Relaxed structures from a DFT study of S on Si's site at the extrinsic stacking fault on (111) in SiC (F-43m)

They can include metastable forms and reference structures, such as a clean host or a free molecule. Learned potentials proposed many of the starting structures, and made any amorphous part.

A guest at one site (C120SSi119), relaxed in r2SCAN:
240
Lattice="9.2414 -5.3355 0 0 10.671 0 0 0 25.1666" pbc="T T T"
C 4.621 -2.665 1.879
C 7.702 -2.665 1.878
C 0.001 0.002 1.878
C 3.081 0.002 1.878
C 6.161 0.003 1.878
C 1.541 2.67 1.878
C 4.621 2.67 1.878
C 7.701 2.67 1.879
C 0 5.338 1.878
C 3.081 5.338 1.878
C 6.162 5.338 1.878
C 1.541 8.005 1.878
Si 6.162 -3.554 2.507
Si 1.541 -0.887 2.507
Si 4.621 -0.886 2.507
Si 7.701 -0.886 2.506
Si 0.001 1.781 2.507
Si 3.081 1.781 2.507
Si 6.161 1.782 2.507
Si 1.541 4.449 2.506
Si 4.621 4.45 2.506
Si 7.702 4.449 2.507
Si 0 7.117 2.507
Si 3.081 7.117 2.507
C 6.162 -3.55 4.394
C 1.541 -0.883 4.394
C 4.621 -0.883 4.394
C 7.701 -0.882 4.393
C 0.001 1.785 4.393
C 3.081 1.785 4.393
C 6.161 1.785 4.394
C 1.541 4.453 4.393
C 4.621 4.453 4.393
C 7.702 4.453 4.394
C 0 7.12 4.394
C 3.081 7.12 4.394
Si 7.702 -4.439 5.022
Si 3.081 -1.772 5.022
Si 6.162 -1.771 5.022
Si 1.541 0.896 5.022
Si 4.621 0.896 5.022
Si 7.701 0.897 5.022
Si 0 3.564 5.021
Si 3.081 3.564 5.021
Si 6.161 3.564 5.022
Si 1.541 6.232 5.022
Si 4.622 6.232 5.022
Si 0 8.899 5.022
C 7.702 -4.436 6.91
C 3.081 -1.768 6.91
C 6.162 -1.768 6.909
C 1.541 0.9 6.909
C 4.621 0.9 6.91
C 7.7 0.901 6.909
C 0 3.568 6.907
C 3.082 3.568 6.907
C 6.161 3.568 6.909
C 1.541 6.235 6.908
C 4.623 6.236 6.909
C 0 8.903 6.91
Si 4.622 -2.656 7.537
Si 7.702 -2.656 7.537
Si 0.001 0.011 7.537
Si 3.081 0.011 7.537
Si 6.16 0.011 7.538
Si 9.24 0.011 7.535
Si 1.541 2.68 7.535
Si 4.621 2.679 7.537
Si 7.701 2.679 7.537
Si 3.083 5.347 7.535
Si 6.162 5.346 7.538
Si 1.541 8.014 7.537
C 4.623 -2.653 9.425
C 7.702 -2.654 9.423
C 0.002 0.016 9.426
C 3.08 0.016 9.426
C 6.159 0.013 9.426
C 9.238 0.015 9.418
C 1.541 2.686 9.419
C 4.621 2.682 9.423
C 7.7 2.683 9.425
C 6.164 5.349 9.426
C 3.085 5.351 9.418
C 1.541 8.016 9.424
Si 6.163 -3.543 10.058
Si 1.541 -0.876 10.052
Si 4.618 -0.875 10.059
Si 7.701 -0.875 10.057
Si 0.005 1.799 10.058
Si 3.077 1.799 10.058
Si 6.16 1.793 10.058
Si 9.24 1.791 10.055
Si 1.541 4.468 10.052
Si 4.622 4.46 10.057
Si 7.704 4.461 10.059
Si 3.083 7.127 10.055
C 6.163 -3.543 11.949
C 0.006 1.802 11.948
C 3.075 1.802 11.948
C 6.16 1.793 11.949
C 9.239 1.794 11.945
C 1.541 4.475 11.926
C 3.084 7.129 11.945
C 1.541 -0.876 11.952
C 4.613 -0.874 11.962
C 7.698 -0.875 11.951
C 4.625 4.46 11.951
C 7.71 4.462 11.962
Si 0.013 0.033 12.549
Si 3.069 0.033 12.549
Si 4.621 -2.659 12.579
Si 7.705 -2.655 12.577
Si 6.158 0.014 12.576
Si 1.541 2.704 12.616
Si 4.618 2.681 12.577
Si 7.702 2.676 12.579
Si 0.003 5.349 12.575
Si 3.079 5.349 12.575
Si 6.164 5.35 12.576
Si 1.541 8.005 12.57
C 1.541 2.795 14.424
C 4.635 -2.674 14.464
C 7.705 -2.652 14.462
C 3.105 -0.043 14.458
C 6.138 0.004 14.464
C 9.218 0.023 14.46
C 4.618 2.683 14.462
C 7.688 2.661 14.464
C 6.185 5.339 14.464
C 9.218 5.293 14.458
C 3.105 5.359 14.46
C 1.541 7.984 14.452
Si 7.702 -4.411 15.103
Si 6.162 -1.775 15.094
Si 4.621 0.924 15.103
Si 7.689 0.891 15.09
Si 0.034 3.562 15.064
Si 3.047 3.562 15.064
Si 6.161 3.561 15.094
Si 1.541 6.21 15.08
Si 4.634 6.226 15.09
Si 0 8.844 15.106
Si 3.081 8.844 15.106
S 1.541 0.315 15.285
C 7.71 -4.452 16.991
C 6.163 -1.786 16.989
C 9.236 -1.779 16.971
C 1.541 0.832 16.997
C 4.613 0.884 16.991
C 7.694 0.88 16.987
C 9.23 3.53 16.995
C 3.087 3.557 16.971
C 6.16 3.55 16.989
C 1.541 6.215 16.98
C 4.629 6.215 16.987
C 3.092 8.865 16.995
Si 7.709 -2.666 17.61
Si 3.115 -0.048 17.642
Si 6.162 -0.01 17.613
Si 9.24 -0.008 17.603
Si 7.689 2.649 17.619
Si 1.541 2.685 17.556
Si 4.614 2.669 17.61
Si 3.083 5.327 17.603
Si 6.161 5.326 17.613
Si 9.208 5.288 17.642
Si 1.541 7.985 17.615
Si 4.634 7.984 17.619
C 7.703 -2.675 19.498
C 3.082 -0.012 19.51
C 6.159 -0.008 19.501
C 1.541 2.645 19.466
C 4.62 2.661 19.498
C 7.698 2.657 19.505
C 0 5.327 19.494
C 3.081 5.327 19.494
C 6.163 5.327 19.501
C 1.541 7.992 19.502
C 4.625 7.992 19.505
C -0.001 10.659 19.51
Si 4.627 -0.903 20.136
Si 7.703 -0.896 20.127
Si 0.001 1.773 20.121
Si 3.08 1.773 20.121
Si 6.158 1.77 20.13
Si 1.541 4.433 20.112
Si 4.62 4.439 20.127
Si 7.695 4.433 20.136
Si -0.001 7.102 20.128
Si 3.082 7.102 20.128
Si 6.165 7.106 20.13
Si 1.541 9.766 20.135
C 4.621 -0.896 22.019
C 7.701 -0.894 22.014
C 0.002 1.773 22.01
C 3.079 1.773 22.01
C 6.159 1.773 22.017
C 1.541 4.436 22.004
C 4.621 4.441 22.014
C 7.701 4.44 22.019
C 0 7.107 22.015
C 3.081 7.107 22.015
C 6.163 7.108 22.017
C 1.541 9.775 22.018
Si 6.163 -1.784 22.645
Si 1.541 0.885 22.642
Si 4.62 0.885 22.643
Si 7.701 0.884 22.644
Si 0.001 3.552 22.64
Si 3.08 3.552 22.64
Si 6.16 3.552 22.645
Si 1.541 6.216 22.639
Si 4.622 6.22 22.644
Si 7.703 6.22 22.643
Si 0 8.885 22.645
Si 3.081 8.885 22.645
C 7.703 -4.448 24.53
C 6.162 -1.78 24.531
C 1.541 0.887 24.529
C 4.62 0.888 24.53
C 7.701 0.887 24.53
C 0.001 3.555 24.528
C 3.08 3.555 24.528
C 6.161 3.555 24.531
C 1.541 6.221 24.527
C 4.622 6.223 24.53
C 0 8.89 24.531
C 3.081 8.89 24.531
Si 4.622 -2.669 25.159
Si 7.702 -2.669 25.158
Si 0.001 -0.001 25.158
Si 3.08 -0.001 25.158
Si 6.161 -0.001 25.158
Si 1.541 2.667 25.157
Si 4.62 2.667 25.158
Si 7.701 2.666 25.159
Si 0 5.334 25.157
Si 3.081 5.334 25.157
Si 6.162 5.335 25.158
Si 1.541 8 25.158

A guest at one site (C120SSi119), relaxed in r2SCAN:
240
Lattice="9.2414 -5.3355 0 0 10.671 0 0 0 25.1666" pbc="T T T"
C 4.628 -2.672 1.882
C 7.708 -2.672 1.878
C 0.006 -0.004 1.877
C 3.086 -0.003 1.879
C 6.166 -0.004 1.879
C 1.546 2.664 1.877
C 4.628 2.665 1.877
C 7.707 2.664 1.877
C 0.005 5.331 1.877
C 3.086 5.332 1.879
C 6.168 5.332 1.878
C 1.546 7.999 1.879
Si 6.167 -3.561 2.508
Si 1.545 -0.892 2.507
Si 4.626 -0.893 2.508
Si 7.706 -0.893 2.506
Si 0.006 1.775 2.507
Si 3.086 1.776 2.506
Si 6.166 1.775 2.506
Si 1.545 4.443 2.506
Si 4.626 4.444 2.506
Si 7.707 4.443 2.507
Si 0.005 7.11 2.506
Si 3.086 7.111 2.508
C 6.164 -3.559 4.395
C 1.542 -0.891 4.394
C 4.623 -0.891 4.394
C 7.703 -0.891 4.394
C 0.003 1.777 4.394
C 3.083 1.778 4.393
C 6.163 1.777 4.393
C 1.542 4.445 4.393
C 4.623 4.445 4.394
C 7.704 4.445 4.394
C 0.002 7.112 4.393
C 3.082 7.113 4.394
Si 7.703 -4.448 5.022
Si 3.082 -1.779 5.023
Si 6.162 -1.78 5.023
Si 1.542 0.888 5.022
Si 4.622 0.888 5.022
Si 7.702 0.888 5.022
Si 0.002 3.556 5.022
Si 3.082 3.556 5.022
Si 6.163 3.556 5.022
Si 1.542 6.224 5.022
Si 4.622 6.224 5.023
Si 0.002 8.891 5.022
C 7.7 -4.446 6.909
C 3.078 -1.777 6.91
C 6.159 -1.778 6.91
C 9.24 -1.778 6.909
C 1.539 0.89 6.909
C 4.618 0.89 6.908
C 7.699 0.89 6.909
C 3.079 3.558 6.909
C 6.159 3.557 6.909
C 9.24 3.558 6.909
C 1.538 6.227 6.908
C 4.619 6.226 6.91
Si 9.24 -5.335 7.537
Si 4.618 -2.666 7.538
Si 7.699 -2.667 7.537
Si 3.078 0.001 7.538
Si 6.157 0.002 7.537
Si 9.24 0.002 7.537
Si 1.538 2.669 7.537
Si 4.618 2.668 7.536
Si 7.699 2.669 7.537
Si 3.077 5.337 7.537
Si 6.159 5.336 7.537
Si 1.538 8.005 7.538
C 9.237 -5.333 9.424
C 4.614 -2.664 9.424
C 7.696 -2.664 9.423
C 3.074 0.002 9.426
C 6.153 0.005 9.423
C 9.237 0.004 9.423
C 1.535 2.67 9.424
C 4.615 2.669 9.423
C 7.697 2.671 9.424
C 3.072 5.339 9.423
C 6.155 5.337 9.423
C 1.535 8.007 9.426
Si 6.154 -3.553 10.054
Si 9.236 -3.555 10.057
Si 1.533 -0.885 10.061
Si 4.614 -0.886 10.059
Si 7.694 -0.882 10.052
Si 3.075 1.781 10.058
Si 6.156 1.783 10.058
Si 9.236 1.782 10.058
Si 1.533 4.448 10.058
Si 4.611 4.448 10.052
Si 7.696 4.45 10.056
Si 3.074 7.118 10.059
C 6.152 -3.552 11.943
C 9.232 -3.553 11.949
C 7.691 -0.876 11.938
C 4.604 4.448 11.938
C 7.693 4.452 11.949
C 1.528 -0.883 11.957
C 4.612 -0.884 11.954
C 3.072 1.781 11.952
C 6.154 1.788 11.953
C 9.235 1.784 11.952
C 1.529 4.447 11.953
C 3.071 7.119 11.954
Si 9.225 -5.327 12.584
Si 4.616 -2.665 12.578
Si 7.692 -2.652 12.563
Si 3.071 0.004 12.58
Si 6.153 0.008 12.576
Si 9.23 0.004 12.574
Si 1.53 2.667 12.578
Si 4.611 2.675 12.574
Si 7.696 2.677 12.578
Si 3.069 5.338 12.576
Si 6.142 5.335 12.563
Si 1.532 8.009 12.58
C 7.692 -2.636 14.427
C 6.129 5.327 14.427
C 9.207 -5.316 14.484
C 4.615 -2.665 14.465
C 3.066 0.005 14.475
C 6.149 0.013 14.461
C 9.23 0.007 14.462
C 1.529 2.663 14.474
C 4.609 2.674 14.462
C 7.7 2.679 14.474
C 3.063 5.339 14.461
C 1.528 8.013 14.475
Si 7.618 -4.399 15.097
Si 3.08 -1.778 15.098
Si 6.156 -1.771 15.1
Si 9.222 -1.777 15.087
Si 1.511 0.882 15.086
Si 4.613 0.9 15.095
Si 7.692 0.898 15.092
Si 3.068 3.56 15.092
Si 6.15 3.572 15.087
Si 9.233 3.586 15.086
Si 1.526 6.226 15.095
Si 4.611 6.224 15.1
C 7.38 -4.261 16.85
C 3.088 -1.783 16.992
C 9.219 -1.778 16.982
C 6.13 -1.704 16.992
C 1.578 0.839 17.03
C 4.618 0.915 16.989
C 7.705 0.922 16.987
C 3.054 3.537 16.987
C 6.149 3.576 16.982
C 1.517 6.213 16.989
C 4.54 6.214 16.992
C 0.062 8.884 17.03
Si 4.629 -2.673 17.604
Si 7.644 -2.654 17.578
Si 3.135 -0.025 17.635
Si 6.153 0.039 17.615
Si 9.226 0.002 17.612
Si 1.507 2.677 17.621
Si 4.611 2.68 17.612
Si 7.676 2.692 17.621
Si 3.042 5.322 17.615
Si 6.12 5.377 17.578
Si 1.588 7.968 17.635
S 0.208 -0.121 17.711
C 4.633 -2.675 19.5
C 7.704 -2.674 19.485
C 0.081 -0.047 19.51
C 3.11 -0.01 19.514
C 6.173 0.005 19.504
C 1.544 2.659 19.499
C 4.627 2.666 19.5
C 7.71 2.668 19.499
C 0.004 5.33 19.5
C 3.081 5.321 19.504
C 6.167 5.335 19.485
C 1.563 7.981 19.514
Si 6.173 -3.564 20.121
Si 4.648 -0.9 20.135
Si 7.708 -0.896 20.123
Si 0.001 1.793 20.11
Si 3.094 1.773 20.13
Si 6.165 1.776 20.131
Si 1.544 4.443 20.131
Si 4.63 4.443 20.123
Si 7.689 4.438 20.11
Si 0.011 7.104 20.13
Si 3.103 7.095 20.135
Si 1.607 -0.928 20.157
C 6.172 -3.564 22.013
C 1.565 -0.904 22.031
C 4.637 -0.897 22.021
C 7.712 -0.898 22.013
C 0.011 1.758 21.997
C 3.091 1.773 22.015
C 6.172 1.775 22.016
C 1.549 4.438 22.016
C 4.633 4.441 22.013
C 7.724 4.446 21.997
C 0.01 7.107 22.015
C 3.095 7.103 22.021
Si 7.71 -4.452 22.637
Si 6.174 -1.787 22.646
Si 1.556 0.88 22.642
Si 4.633 0.883 22.644
Si 7.711 0.881 22.643
Si 0.01 3.547 22.637
Si 3.092 3.552 22.642
Si 6.174 3.553 22.637
Si 1.551 6.217 22.644
Si 4.635 6.217 22.646
Si 0.015 8.884 22.642
Si 3.103 -1.792 22.656
C 7.711 -4.452 24.526
C 3.093 -1.786 24.538
C 6.171 -1.785 24.532
C 1.549 0.884 24.528
C 4.63 0.885 24.53
C 7.71 0.883 24.529
C 0.009 3.547 24.525
C 3.09 3.552 24.529
C 6.174 3.554 24.525
C 1.549 6.219 24.53
C 4.631 6.219 24.532
C 0.009 8.887 24.528
Si 4.632 -2.675 25.163
Si 7.71 -2.675 25.158
Si 0.009 -0.005 25.157
Si 3.09 -0.005 25.159
Si 6.17 -0.006 25.159
Si 1.549 2.662 25.157
Si 4.631 2.664 25.156
Si 7.71 2.662 25.157
Si 0.008 5.328 25.156
Si 3.09 5.331 25.159
Si 6.171 5.331 25.158
Si 1.549 7.998 25.159

A guest at one site (C120SSi119), relaxed in r2SCAN:
240
Lattice="9.2414 -5.3355 0 0 10.671 0 0 0 25.1666" pbc="T T T"
C 4.611 -2.65 1.88
C 7.713 -2.673 1.88
C 6.165 -0.005 1.881
C 3.072 0.068 1.904
C 1.595 2.626 1.904
C 4.562 2.634 1.912
C 7.684 2.661 1.881
C 0.01 5.318 1.88
C 3.078 5.342 1.881
C 6.147 5.325 1.881
C 9.229 5.329 1.879
C 1.541 8.016 1.88
Si 6.158 -3.555 2.513
Si 9.221 -3.588 2.526
Si 4.65 -0.888 2.528
Si 7.711 -0.898 2.515
S 3.08 1.778 2.505
Si 6.178 1.75 2.529
Si 7.688 4.439 2.514
Si 1.556 4.471 2.528
Si 4.605 4.475 2.529
Si 0 7.111 2.513
Si 3.078 7.126 2.515
Si 1.504 9.78 2.526
C 3.087 1.782 4.318
C 6.163 -3.555 4.395
C 1.541 -0.89 4.395
C 4.624 -0.889 4.396
C 7.706 -0.889 4.396
C 0 1.779 4.395
C 6.168 1.78 4.398
C 1.542 4.45 4.396
C 7.701 4.446 4.395
C 4.625 4.452 4.398
C 0.003 7.115 4.395
C 3.083 7.118 4.396
Si 3.083 -1.779 5.026
Si 6.171 -1.78 5.027
Si 1.514 0.874 5.012
Si 4.657 0.874 5.016
Si 7.712 0.887 5.028
Si 0.001 3.56 5.026
Si 3.085 3.596 5.016
Si 6.168 3.561 5.027
Si 9.237 3.555 5.026
Si 1.544 6.235 5.027
Si 4.624 6.236 5.028
Si 7.697 6.222 5.026
C 7.708 -4.441 6.908
C 3.087 -1.775 6.908
C 6.166 -1.775 6.909
C 1.558 0.9 6.89
C 4.618 0.899 6.893
C 7.708 0.893 6.909
C 0.006 3.561 6.908
C 3.087 3.55 6.893
C 6.168 3.561 6.909
C 1.546 6.228 6.909
C 4.628 6.229 6.909
C 0.007 8.896 6.908
Si 4.627 -2.664 7.537
Si 7.707 -2.664 7.537
Si 0.007 0.004 7.528
Si 3.088 0.002 7.531
Si 6.168 0.004 7.531
Si 1.545 2.673 7.531
Si 4.63 2.673 7.532
Si 7.708 2.672 7.537
Si 0.006 5.34 7.537
Si 3.087 5.34 7.531
Si 6.168 5.34 7.537
Si 1.547 8.006 7.537
C 4.627 -2.664 9.422
C 7.708 -2.663 9.422
C 0.011 0.006 9.416
C 3.087 0.005 9.417
C 6.165 0.006 9.418
C 1.548 2.671 9.417
C 4.627 2.671 9.418
C 7.708 2.672 9.422
C 0.006 5.339 9.422
C 3.087 5.336 9.418
C 6.168 5.34 9.422
C 1.547 8.007 9.422
Si 6.167 -3.553 10.054
Si 1.548 -0.885 10.052
Si 4.626 -0.885 10.053
Si 7.706 -0.885 10.053
Si 0.007 1.783 10.052
Si 3.087 1.782 10.052
Si 6.167 1.783 10.053
Si 1.546 4.449 10.053
Si 4.628 4.449 10.053
Si 7.709 4.451 10.052
Si 0.007 7.118 10.054
Si 3.087 7.116 10.053
C 6.166 -3.554 11.947
C 1.546 -0.886 11.946
C 4.625 -0.886 11.946
C 7.705 -0.886 11.946
C 0.005 1.782 11.946
C 3.085 1.781 11.946
C 6.166 1.782 11.946
C 1.545 4.449 11.946
C 4.626 4.449 11.946
C 7.708 4.45 11.946
C 0.005 7.117 11.947
C 3.085 7.116 11.946
Si 4.625 -2.665 12.573
Si 7.706 -2.665 12.572
Si 0.005 0.003 12.573
Si 3.085 0.003 12.573
Si 6.165 0.003 12.573
Si 1.545 2.67 12.573
Si 4.625 2.67 12.573
Si 7.706 2.671 12.572
Si 0.004 5.338 12.573
Si 3.085 5.337 12.573
Si 6.166 5.338 12.572
Si 1.545 8.006 12.572
C 4.622 -2.667 14.46
C 7.703 -2.667 14.46
C 0.002 0.001 14.46
C 3.082 0.001 14.46
C 6.162 0.001 14.46
C 1.542 2.669 14.46
C 4.622 2.669 14.46
C 7.703 2.669 14.46
C 0.002 5.336 14.46
C 3.082 5.336 14.46
C 6.163 5.336 14.46
C 1.542 8.004 14.46
Si 7.702 -4.446 15.093
Si 3.082 -1.778 15.093
Si 6.162 -1.778 15.093
Si 1.541 0.89 15.094
Si 4.622 0.89 15.094
Si 7.702 0.89 15.093
Si 0.001 3.558 15.093
Si 3.082 3.558 15.094
Si 6.162 3.558 15.093
Si 1.541 6.225 15.093
Si 4.622 6.225 15.093
Si 0.001 8.893 15.093
C 6.159 -1.779 16.987
C 9.24 -1.779 16.987
C 1.538 0.888 16.988
C 4.619 0.888 16.988
C 7.7 0.888 16.987
C 3.079 3.556 16.988
C 6.159 3.556 16.987
C 9.24 3.556 16.987
C 1.539 6.224 16.987
C 4.619 6.224 16.987
C 7.699 6.224 16.987
C 3.079 8.891 16.987
Si 7.699 -2.669 17.613
Si 3.078 -0.002 17.613
Si 6.159 -0.001 17.614
Si 9.239 -0.001 17.613
Si 1.538 2.667 17.613
Si 4.619 2.667 17.614
Si 7.699 2.667 17.614
Si 3.078 5.335 17.614
Si 6.159 5.334 17.614
Si 9.239 5.334 17.614
Si 1.538 8.002 17.613
Si 4.619 8.002 17.613
C 7.697 -2.67 19.501
C 3.076 -0.003 19.502
C 6.157 -0.003 19.503
C 9.237 -0.003 19.502
C 1.535 2.665 19.502
C 4.617 2.665 19.502
C 7.697 2.665 19.502
C 3.076 5.334 19.503
C 6.156 5.333 19.502
C 9.236 5.332 19.504
C 1.536 8.001 19.501
C 4.616 8.001 19.502
Si 9.236 -3.56 20.129
Si 4.616 -0.893 20.129
Si 7.698 -0.893 20.131
Si 3.076 1.776 20.126
Si 6.157 1.776 20.129
Si 9.237 1.776 20.129
Si 1.535 4.444 20.129
Si 4.616 4.444 20.129
Si 7.694 4.442 20.132
Si 3.076 7.113 20.131
Si 6.156 7.111 20.129
Si 1.535 9.778 20.129
C 9.234 -3.561 22.019
C 4.616 -0.893 22.019
C 7.699 -0.895 22.022
C 3.074 1.775 22.017
C 6.156 1.774 22.02
C 9.236 1.775 22.018
C 1.535 4.444 22.019
C 4.615 4.444 22.02
C 7.691 4.44 22.024
C 3.075 7.115 22.022
C 6.155 7.111 22.018
C 1.533 9.777 22.019
Si 6.157 -1.783 22.645
Si 9.24 -1.785 22.646
Si 1.532 0.885 22.634
Si 4.616 0.885 22.635
Si 7.698 0.884 22.645
Si 3.075 3.555 22.635
Si 6.15 3.551 22.649
Si 9.233 3.552 22.645
Si 1.535 6.224 22.645
Si 4.615 6.225 22.645
Si 7.692 6.22 22.645
Si 3.075 8.894 22.646
C 3.074 -1.771 24.549
C 6.159 -1.782 24.535
C 1.531 0.884 24.529
C 4.617 0.885 24.533
C 7.699 0.882 24.535
C 0.004 3.548 24.549
C 3.075 3.556 24.533
C 9.231 3.552 24.535
C 1.536 6.225 24.535
C 4.614 6.226 24.535
C 7.692 6.218 24.535
C 6.145 3.548 24.553
Si 3.073 0.014 25.127
Si 1.549 2.654 25.127
Si 4.6 2.656 25.132
Si 4.619 -2.665 25.159
Si 7.698 -2.676 25.16
Si 6.164 -0.007 25.157
Si 7.695 2.659 25.161
Si 0.001 5.333 25.159
Si 3.076 5.341 25.157
Si 6.15 5.335 25.161
Si 9.228 5.328 25.156
Si 1.531 8.004 25.16

A guest at one site (C120SSi119), relaxed in r2SCAN:
240
Lattice="9.2414 -5.3355 0 0 10.671 0 0 0 25.1666" pbc="T T T"
Si 7.716 -2.644 0.015
Si 3.097 -0.029 0.016
Si 6.16 -0.003 -0.001
Si 9.238 0.012 0.001
Si 1.523 2.697 0.016
Si 4.607 2.66 0
Si 7.663 2.665 0.013
Si 3.077 5.337 -0.001
Si 6.139 5.304 0.013
Si 1.568 8.004 0.015
Si 4.629 7.994 0.001
C 0.005 0.003 1.802
C 4.624 -2.668 1.88
C 7.701 -2.665 1.881
C 3.086 0.001 1.883
C 6.162 0 1.88
C 1.543 2.673 1.883
C 4.619 2.667 1.88
C 7.7 2.667 1.88
C 0.001 5.339 1.88
C 3.081 5.337 1.88
C 6.159 5.336 1.88
C 1.543 8.002 1.881
Si 6.16 -3.555 2.513
Si 1.576 -0.906 2.502
Si 4.631 -0.892 2.514
Si 7.703 -0.88 2.513
Si 0.003 1.818 2.502
Si 3.086 1.782 2.513
Si 6.155 1.776 2.512
Si 4.615 4.443 2.512
Si 7.673 4.431 2.498
Si 1.543 4.457 2.514
Si 0.002 7.113 2.513
Si 3.09 7.112 2.513
C 6.166 -3.554 4.393
C 1.536 -0.88 4.378
C 4.626 -0.886 4.394
C 7.706 -0.887 4.394
C 0.006 1.771 4.378
C 3.086 1.782 4.394
C 6.167 1.782 4.393
C 1.546 4.45 4.394
C 4.626 4.451 4.393
C 7.718 4.456 4.374
C 0.005 7.117 4.393
C 3.085 7.117 4.394
Si 7.705 -4.441 5.017
Si 3.086 -1.775 5.016
Si 6.166 -1.775 5.023
Si 1.548 0.894 5.018
Si 4.627 0.893 5.023
Si 7.706 0.892 5.023
Si 0.006 3.561 5.016
Si 3.086 3.561 5.023
Si 6.167 3.561 5.014
Si 1.546 6.228 5.023
Si 4.625 6.228 5.023
Si 0.006 8.894 5.017
C 7.708 -4.443 6.903
C 3.083 -1.773 6.903
C 6.166 -1.775 6.908
C 1.545 0.893 6.904
C 4.627 0.894 6.908
C 7.707 0.893 6.908
C 0.006 3.557 6.903
C 3.087 3.561 6.908
C 6.171 3.563 6.901
C 1.546 6.228 6.908
C 4.626 6.229 6.908
C 0.006 8.898 6.903
Si 4.625 -2.663 7.533
Si 7.707 -2.665 7.533
Si 0.006 0.004 7.532
Si 3.086 0.005 7.533
Si 6.167 0.004 7.535
Si 1.547 2.671 7.533
Si 4.628 2.673 7.532
Si 7.708 2.671 7.532
Si 0.006 5.338 7.533
Si 3.086 5.339 7.535
Si 6.167 5.34 7.532
Si 1.545 8.007 7.533
C 4.624 -2.664 9.421
C 7.706 -2.665 9.421
C 0.005 0.003 9.421
C 3.085 0.003 9.421
C 6.166 0.003 9.423
C 1.545 2.671 9.421
C 4.627 2.672 9.421
C 7.707 2.671 9.421
C 0.005 5.337 9.421
C 3.085 5.339 9.423
C 6.166 5.339 9.421
C 1.545 8.007 9.421
Si 6.165 -3.554 10.052
Si 1.544 -0.886 10.053
Si 4.625 -0.886 10.053
Si 7.706 -0.887 10.053
Si 0.004 1.781 10.053
Si 3.086 1.782 10.052
Si 6.166 1.782 10.053
Si 1.545 4.449 10.053
Si 4.626 4.45 10.053
Si 7.706 4.449 10.053
Si 0.004 7.117 10.052
Si 3.084 7.117 10.053
C 6.163 -3.555 11.948
C 1.543 -0.887 11.948
C 4.623 -0.887 11.948
C 7.704 -0.888 11.948
C 0.003 1.78 11.948
C 3.083 1.78 11.948
C 6.164 1.78 11.948
C 1.543 4.448 11.948
C 4.623 4.448 11.948
C 7.704 4.448 11.948
C 0.002 7.116 11.948
C 3.083 7.116 11.948
Si 4.623 -2.666 12.573
Si 7.703 -2.666 12.573
Si 0.002 0.001 12.573
Si 3.083 0.001 12.573
Si 6.163 0.001 12.572
Si 1.542 2.669 12.573
Si 4.623 2.669 12.572
Si 7.703 2.669 12.573
Si 0.002 5.337 12.573
Si 3.083 5.337 12.572
Si 6.163 5.337 12.573
Si 1.542 8.005 12.573
C 4.62 -2.668 14.462
C 7.701 -2.668 14.462
C 0 0 14.462
C 3.08 0 14.462
C 6.16 0 14.462
C 1.54 2.668 14.462
C 4.62 2.668 14.462
C 7.7 2.668 14.462
C 0 5.335 14.462
C 3.08 5.335 14.462
C 6.16 5.335 14.462
C 1.54 8.003 14.462
Si 7.7 -4.447 15.093
Si 3.08 -1.779 15.094
Si 6.16 -1.779 15.093
Si 9.24 -1.779 15.094
Si 1.539 0.889 15.093
Si 4.62 0.889 15.094
Si 7.7 0.889 15.093
Si 3.08 3.557 15.094
Si 6.159 3.556 15.094
Si 9.24 3.556 15.093
Si 1.539 6.224 15.093
Si 4.62 6.224 15.093
C 6.158 -1.781 16.988
C 9.238 -1.779 16.99
C 1.537 0.887 16.989
C 4.617 0.887 16.989
C 7.698 0.887 16.988
C 3.077 3.555 16.989
C 6.156 3.554 16.99
C 9.238 3.555 16.988
C 1.537 6.223 16.988
C 4.617 6.223 16.988
C 7.697 6.223 16.988
C 3.078 8.89 16.99
Si 7.697 -2.669 17.613
Si 3.077 -0.002 17.613
Si 6.157 -0.002 17.614
Si 9.238 0 17.615
Si 1.537 2.666 17.613
Si 4.615 2.664 17.616
Si 7.697 2.665 17.613
Si 3.077 5.333 17.614
Si 6.156 5.333 17.613
Si 9.237 5.333 17.611
Si 1.537 8.001 17.613
Si 4.619 8 17.615
C 7.696 -2.67 19.503
C 3.076 -0.004 19.504
C 6.155 -0.004 19.502
C 9.236 0.001 19.507
C 1.534 2.666 19.504
C 4.611 2.662 19.508
C 7.694 2.664 19.503
C 3.075 5.333 19.502
C 6.154 5.331 19.503
C 9.236 5.332 19.501
C 1.536 8 19.503
C 4.619 7.998 19.507
Si 9.236 -3.559 20.121
Si 4.618 -0.894 20.13
Si 7.696 -0.89 20.13
Si 3.07 1.772 20.134
Si 6.153 1.773 20.13
Si 9.236 1.78 20.131
Si 1.535 4.446 20.13
Si 4.612 4.442 20.13
Si 7.693 4.442 20.119
Si 3.077 7.11 20.13
Si 6.16 7.108 20.131
Si 1.536 9.778 20.121
C 9.236 -3.558 22.017
C 4.618 -0.896 22.02
C 7.697 -0.889 22.019
C 3.064 1.769 22.037
C 6.151 1.774 22.019
C 9.235 1.786 22.033
C 1.533 4.447 22.02
C 4.611 4.44 22.019
C 7.691 4.441 22.014
C 3.078 7.11 22.019
C 6.164 7.105 22.033
C 1.536 9.777 22.017
Si 6.162 -1.782 22.645
Si 9.237 -1.773 22.643
Si 1.52 0.877 22.618
Si 4.614 0.88 22.647
Si 7.692 0.89 22.646
Si 6.147 3.549 22.642
Si 3.069 3.556 22.647
Si 9.234 3.571 22.613
Si 1.538 6.227 22.645
Si 4.617 6.216 22.646
Si 7.71 6.211 22.613
Si 3.083 8.885 22.643
C 6.17 -1.796 24.531
C 9.238 -1.773 24.533
C 4.603 0.882 24.532
C 7.701 0.902 24.531
C 3.065 3.546 24.532
C 6.148 3.55 24.531
C 1.529 6.242 24.531
C 4.632 6.219 24.531
C 3.083 8.887 24.533
C 1.481 0.855 24.563
C 9.231 3.624 24.556
C 7.755 6.183 24.556
S -0.001 10.67 25.158
